Relaxed surfaces of In3AlAs4 (P-43m)

Miller indices refer to the conventional cell with roughly a = 6.1 Å. A slab's termination, or an adsorbate's site, needn't be the most stable one. Unless it was free, the lattice is the bulk crystal's, which may come from another functional.

A (110) slab (3 Al, 12 As and 9 In atoms), relaxed in r2SCAN+rVV10 with the first 8 atoms held:
24
Lattice="5.9717 0 0 0 8.4452 0 0 0 24.9883" pbc="T T F"
As 1.428 4.223 11.393
In 2.986 2.111 11.484
In 2.986 6.334 11.484
As 1.428 0 11.576
Al 0 0 13.596
As 4.544 2.019 13.596
In 0 4.223 13.596
As 4.544 6.426 13.596
As 1.352 0 6.956
As 1.147 4.223 7.128
In 2.581 2.146 7.725
In 2.581 6.299 7.725
In 0.071 0 9.285
Al 0.033 4.223 9.321
As 4.581 2.198 9.38
As 4.581 6.247 9.38
As 1.469 0 15.587
In 3.043 2.105 15.796
As 1.476 4.223 15.778
In 3.043 6.34 15.796
Al 5.565 4.223 17.313
In 5.571 0 17.401
As 4.384 2.23 18.087
As 4.384 6.215 18.087

A (100) slab (3 Al, 12 As and 9 In atoms), relaxed in r2SCAN+rVV10:
24
Lattice="5.9717 0 0 0 5.9717 0 0 0 32.255" pbc="T T F"
In 2.986 0 8.369
As 4.831 1.645 8.604
As 1.141 4.326 8.604
Al 0 0 10.149
In 2.986 2.986 10.101
As 1.448 1.423 11.582
As 4.524 4.549 11.582
In 0 2.986 13.12
In 2.986 0 13.16
As 4.554 1.434 14.698
As 1.418 4.537 14.698
Al 0 0 16.127
In 2.986 2.986 16.127
As 1.434 1.418 17.557
As 4.537 4.554 17.557
In 2.986 0 19.135
In 0 2.986 19.095
As 4.549 1.448 20.673
As 1.423 4.524 20.673
Al 0 0 22.106
In 2.986 2.986 22.154
As 1.645 1.141 23.651
As 4.326 4.831 23.651
In 0 2.986 23.886

A (320) slab (7 Al, 28 As and 21 In atoms), relaxed in r2SCAN+rVV10 with the first 24 atoms held:
56
Lattice="5.9717 0 0 0 21.5311 0 0 0 27.0858" pbc="T T F"
As 1.428 19.479 11.131
As 4.544 8.605 11.203
In 2.986 0 11.635
In 0 10.766 11.635
As 1.428 2.052 12.139
As 4.544 12.926 12.067
In 2.986 4.141 12.463
Al 0 14.906 12.463
As 1.428 6.229 12.787
As 4.544 16.886 12.859
In 2.986 8.281 13.291
In 0 19.047 13.291
As 4.544 21.207 13.723
As 1.428 10.334 13.795
Al 0 1.656 14.119
In 2.986 12.422 14.119
As 1.428 14.51 14.443
As 4.544 3.637 14.515
In 0 5.797 14.947
In 2.986 16.562 14.947
As 4.544 7.957 15.379
As 1.428 18.615 15.451
Al 0 9.937 15.775
In 2.986 20.703 15.775
As 2.004 19.596 7.503
As 1.401 2.809 7.61
In 2.615 0.52 8.052
As 3.987 18.26 8.381
As 1.15 6.995 8.612
In 2.578 4.806 8.755
Al 5.945 19.722 9.119
As 1.271 11.217 9.345
As 4.699 0.322 9.604
In 2.51 8.968 9.6
In 0.074 2.504 9.884
As 4.575 4.637 10.427
In 2.492 13.238 10.431
As 1.157 15.42 10.35
Al 0.004 6.629 10.749
In 2.987 17.365 10.679
As 1.423 1.271 16.097
As 4.476 11.907 16.33
In 5.677 14.281 16.363
In 3.038 3.259 16.662
Al 5.516 18.313 16.945
As 1.429 5.352 17.13
As 4.28 16.236 17.317
In 2.948 7.498 17.415
As 1.592 9.816 17.742
In 2.21 12.778 17.657
In 5.533 0.788 17.835
As 4.27 20.08 18.062
Al 5.485 4.863 18.547
In 5.896 8.359 18.891
As 4.311 2.826 18.967
As 4.243 6.676 19.682

A (310) slab (6 Al, 24 As and 18 In atoms), relaxed in r2SCAN+rVV10 with the first 24 atoms held:
48
Lattice="5.9717 0 0 0 18.8841 0 0 0 28.503" pbc="T T F"
As 1.428 0.985 11.809
In 0 5.665 11.891
Al 0 15.107 11.891
As 1.428 10.345 11.973
In 2.986 2.833 12.835
In 2.986 12.275 12.835
As 4.544 16.914 12.794
As 4.544 7.636 12.876
As 1.428 14.204 13.697
In 0 0 13.779
Al 0 9.442 13.779
As 1.428 4.68 13.862
In 2.986 6.609 14.724
As 4.544 11.248 14.683
In 2.986 16.051 14.724
As 4.544 1.971 14.765
As 1.428 8.539 15.586
Al 0 3.777 15.668
In 0 13.219 15.668
As 1.428 17.899 15.75
In 2.986 0.944 16.612
As 4.544 5.583 16.571
In 2.986 10.386 16.612
As 4.544 15.189 16.653
As 1.052 2.869 8.032
In 2.939 1.278 8.359
As 4.765 18.63 9.044
In 2.48 4.537 9.524
As 1.212 6.738 9.741
As 1.148 16.135 9.901
Al 5.896 1.764 10.001
In 3.007 14.497 10.217
As 4.541 3.663 10.866
In 2.936 17.873 10.929
As 4.854 13.028 10.985
In 2.617 8.228 11.31
In 5.589 7.796 17.237
As 1.683 3.191 17.473
Al 5.937 17.045 17.559
As 1.422 12.262 17.668
In 0.003 1.552 18.283
In 2.898 14.301 18.517
As 4.313 18.609 18.648
As 4.25 9.401 18.772
Al 5.446 11.468 18.901
As 1.582 16.463 19.43
In 5.904 14.731 20.104
As 4.235 12.92 20.472

A (310) slab (9 Al, 36 As and 27 In atoms), relaxed in r2SCAN+rVV10 with the first 24 atoms held:
72
Lattice="5.9717 0 0 0 18.8841 0 0 0 34.1683" pbc="T T F"
In 2.986 6.609 14.724
As 4.544 11.248 14.683
In 2.986 16.051 14.724
As 4.544 1.971 14.765
As 1.428 8.539 15.586
Al 0 3.777 15.668
In 0 13.219 15.668
As 1.428 17.899 15.75
In 2.986 0.944 16.612
As 4.544 5.583 16.571
In 2.986 10.386 16.612
As 4.544 15.189 16.653
As 1.428 2.874 17.474
In 0 7.554 17.556
As 1.428 12.234 17.638
Al 0 16.996 17.556
In 2.986 4.721 18.5
As 4.544 9.524 18.541
In 2.986 14.163 18.5
As 4.544 18.802 18.459
In 0 1.888 19.445
Al 0 11.33 19.445
As 1.428 16.093 19.363
As 1.428 6.568 19.527
As 1.028 2.922 8.077
In 2.913 1.322 8.389
As 4.749 18.675 9.057
In 2.491 4.581 9.543
As 1.293 6.824 9.742
As 1.12 16.144 9.921
Al 5.879 1.799 10.041
In 2.982 14.517 10.236
As 4.523 3.699 10.918
As 4.847 13.029 10.925
In 2.932 17.87 10.936
In 2.58 8.386 11.387
As 1.429 0.986 11.823
In 5.969 5.754 11.808
As 1.193 10.519 11.76
Al 0.002 15.059 11.913
In 3.014 12.156 12.755
As 4.534 16.898 12.797
In 2.956 2.851 12.888
As 4.581 7.696 12.894
Al 0.094 9.549 13.741
As 1.48 14.164 13.696
As 1.377 4.715 13.83
In 5.957 18.866 13.781
As 4.577 3.886 20.441
As 4.485 13.084 20.377
In 2.967 17.963 20.383
In 3.11 8.362 20.465
As 1.464 10.357 21.197
In 5.928 15.073 21.262
As 1.427 0.931 21.417
Al 0.036 5.743 21.392
In 2.981 2.896 22.307
As 4.529 17.052 22.295
In 2.97 12.156 22.359
As 4.398 7.264 22.505
In 5.583 9.532 22.832
Al 5.924 0.031 23.198
As 1.669 5.089 23.219
As 1.396 14.104 23.263
In 5.955 3.412 23.948
In 2.865 16.141 24.133
As 4.3 1.583 24.307
As 4.328 11.187 24.43
Al 5.443 13.303 24.521
As 1.554 18.294 25.072
In 5.865 16.565 25.727
As 4.203 14.742 26.079

A (311) slab (12 Al, 48 As and 36 In atoms), relaxed in r2SCAN+rVV10 with the first 40 atoms held:
96
Lattice="14.6275 0 0 -4.8758 16.1713 0 0 0 25.1431" pbc="T T F"
As 11.024 3.324 10.614
As 8.586 11.409 10.614
As 9.646 7.319 10.693
As 7.208 15.404 10.693
As 3.71 3.228 10.771
As 2.438 7.447 10.771
As 1.272 11.314 10.771
As 0 15.532 10.771
Al 4.876 1.47 12.063
In 12.19 1.47 12.063
In 3.657 5.513 12.063
In 10.971 5.513 12.063
Al 2.438 9.556 12.063
In 9.752 9.556 12.063
In 1.219 13.599 12.063
In 8.533 13.599 12.063
As 6.148 6.264 12.415
As 3.71 14.35 12.415
As 7.208 2.173 12.493
As 4.77 10.259 12.493
As 0 2.301 12.572
As -1.166 6.168 12.572
As -2.438 10.387 12.572
As -3.604 14.254 12.572
In 1.219 0.368 13.863
In 8.533 0.368 13.863
Al 0 4.41 13.863
In 7.314 4.41 13.863
In -1.219 8.453 13.863
In 6.095 8.453 13.863
Al -2.438 12.496 13.863
In 4.876 12.496 13.863
As 3.71 1.119 14.215
As 1.272 9.204 14.215
As 2.332 5.113 14.294
As -0.106 13.199 14.294
As 11.024 1.023 14.372
As 9.752 5.241 14.372
As 8.586 9.108 14.372
As 7.314 13.327 14.372
As 11.329 1.377 7.338
As 10.06 5.096 7.402
Al 11.943 3.591 8.407
As -0.244 4.35 8.522
In 13.306 0.3 8.616
As 1.271 0.435 8.584
As 9.133 0.474 8.647
In 11.217 7.105 8.606
As -1.165 8.418 8.579
As -2.103 12.608 8.604
As 6.525 8.484 8.698
As 5.186 12.722 8.704
In 5.123 4.462 8.827
As 7.866 4.631 8.8
In 2.608 12.531 8.828
In 1.87 15.321 8.822
In 4.321 7.223 8.98
Al 10.54 12.01 9.522
In 1.05 2.625 10.072
In -0.119 6.482 10.081
In 5.905 10.626 10.075
In 8.591 2.519 10.239
Al 7.372 6.681 10.213
In -1.23 10.524 10.17
Al 4.93 14.719 10.174
In -2.52 14.825 10.185
In 3.392 3.208 15.742
In 10.972 3.343 15.742
Al 9.776 7.267 15.729
In 0.996 11.354 15.733
In 8.305 11.357 15.741
Al 7.323 15.355 15.725
In 2.318 7.343 15.811
In -0.05 15.387 15.754
As 10.834 12.098 15.899
As -1.098 4.137 16.109
As 3.488 12.15 16.141
As 14.567 0.008 16.243
As 5.866 4.046 16.187
As 12.16 8.026 16.24
As 7.345 0.226 16.303
As 4.881 8.303 16.334
In 0.82 2.466 16.783
Al 7.667 2.617 16.926
In -0.295 6.567 17.007
In -2.118 10.485 17.008
Al 5.227 10.705 16.953
In -3.231 14.359 17.009
In 6.597 6.424 17.058
In 4.161 14.515 17.05
As 9.012 6.249 17.949
As 9.513 3.778 17.979
As 7.046 11.887 18.048
As 6.574 14.361 17.959
As -0.2 11.855 18.113
As -0.875 14.261 18.101

A (210) slab (4 Al, 16 As and 12 In atoms), relaxed in r2SCAN+rVV10 with the first 12 atoms held:
32
Lattice="5.9717 0 0 0 13.353 0 0 0 24.9063" pbc="T T F"
As 1.428 10.044 11.002
As 4.544 3.425 11.118
Al 0 5.341 11.756
In 2.986 12.018 11.756
As 4.544 7.257 12.395
As 1.428 0.639 12.511
In 2.986 2.671 13.092
In 0 9.347 13.092
As 1.428 4.703 13.672
As 4.544 11.437 13.788
Al 0 0 14.427
In 2.986 6.677 14.427
In 0.399 7.712 7.147
As 2.038 10.561 7.369
As 1.365 1.944 8.106
As 4.019 9.169 8.235
In 2.62 12.998 8.235
Al 0.006 10.591 9.087
In 2.576 3.838 9.434
As 1.208 6.055 9.681
As 4.69 12.61 9.736
In 0.066 1.389 10.363
In 2.958 7.966 10.386
As 1.652 8.776 15.102
As 4.404 1.879 15.234
In 5.604 4.254 15.562
In 3.062 10.915 15.889
Al 5.687 8.454 16.464
As 0.944 12.383 16.568
In 1.832 1.836 16.712
As 4.412 6.322 16.696
As 5.211 10.674 17.522
